Relaxed structures: R-3m Sr2NBr(10-14) on R-3m Sr2NI(10-14)

1 cell of Sr2NBr(10-14) on 1 of Sr2NI(10-14), with [1-210] along [1-210]; the film is strained by +4.8% and +2.0% in the plane and −1.5% along its normal. The learned potential PET-MAD placed the film on the substrate, for up to three pairs of terminations. DFT then relaxed up to 6 Å on each side of the interface, with the rest of the substrate held and the rest of the film rigid, and the same atoms of each slab alone.

The interface (7 Br, 7 I, 14 N and 28 Sr atoms), relaxed in r2SCAN+rVV10:
56
Lattice="4.0027 0 0 0 8.9908 0 0 0 51.84" pbc="T T F"
I 4 2.681 6.78
Sr 2.003 5.628 6.953
N 4 7.154 7.418
Sr 1.998 8.935 7.481
Sr 3.999 7.328 9.885
N 1.999 0.099 10.118
I 2.001 4.502 10.072
Sr 0.001 1.787 10.369
Sr 2.001 0.141 12.754
N 0 1.863 13.069
I 0 6.358 13.069
Sr 2.001 3.584 13.384
Sr 0 1.923 15.727
N 2.001 3.645 16.043
I 2.001 8.14 16.043
Sr 0 5.366 16.358
Sr 2.001 3.705 18.701
I 0 0.931 19.016
N 0 5.427 19.016
Sr 2.001 7.148 19.331
Sr 0 5.498 21.665
I 1.999 2.722 21.98
N 1.998 7.213 21.98
Sr 4 8.925 22.301
Sr 1.999 7.284 24.662
N 3.997 0.004 24.947
I 3.998 4.543 24.929
Sr 1.996 1.728 25.244
Sr 3.997 0.065 27.598
Br 1.995 6.391 27.83
N 1.996 1.833 27.851
Sr 3.997 3.601 28.11
Sr 1.997 1.953 30.46
N 3.995 3.736 30.681
Br 3.994 8.236 30.676
Sr 1.994 5.507 30.902
Sr 3.996 3.864 33.279
Br 1.993 1.127 33.511
N 1.993 5.624 33.511
Sr 3.992 7.38 33.737
Sr 1.995 5.745 36.122
Br 3.994 3.008 36.353
N 3.994 7.505 36.354
Sr 1.991 0.271 36.58
Sr 3.996 7.626 38.964
N 1.993 0.395 39.197
Br 1.993 4.889 39.196
Sr 3.992 2.152 39.423
Sr 1.993 0.526 41.857
N 3.988 2.276 42.043
Br 3.986 6.832 42.041
Sr 1.986 4.059 42.192
Sr 3.99 2.489 44.636
N 1.981 4.325 44.651
Sr 3.986 5.878 45.015
Br 1.979 8.804 45.049

The strained slab of R-3m Sr2NBr(10-14) alone (7 Br, 7 N and 14 Sr atoms), relaxed in r2SCAN+rVV10:
28
Lattice="4.0027 0 0 0 8.9908 0 0 0 30.72" pbc="T T F"
Sr 3.995 0.167 6.726
Br 1.987 6.239 6.652
N 1.992 1.728 7.089
Sr 3.994 3.553 7.098
Sr 1.994 1.982 9.536
N 3.994 3.774 9.675
Br 3.993 8.202 9.665
Sr 1.993 5.52 9.865
Sr 3.996 3.886 12.288
Br 1.992 1.15 12.52
N 1.993 5.647 12.52
Sr 3.992 7.403 12.746
Sr 1.994 5.767 15.13
Br 3.994 3.031 15.362
N 3.994 7.528 15.363
Sr 1.99 0.293 15.589
Sr 3.996 7.648 17.973
N 1.993 0.418 18.206
Br 1.992 4.912 18.205
Sr 3.992 2.174 18.431
Sr 1.992 0.548 20.866
Br 3.986 6.855 21.05
N 3.988 2.299 21.052
Sr 1.985 4.081 21.201
Sr 3.989 2.511 23.645
N 1.98 4.348 23.659
Sr 3.985 5.901 24.024
Br 1.979 8.827 24.057
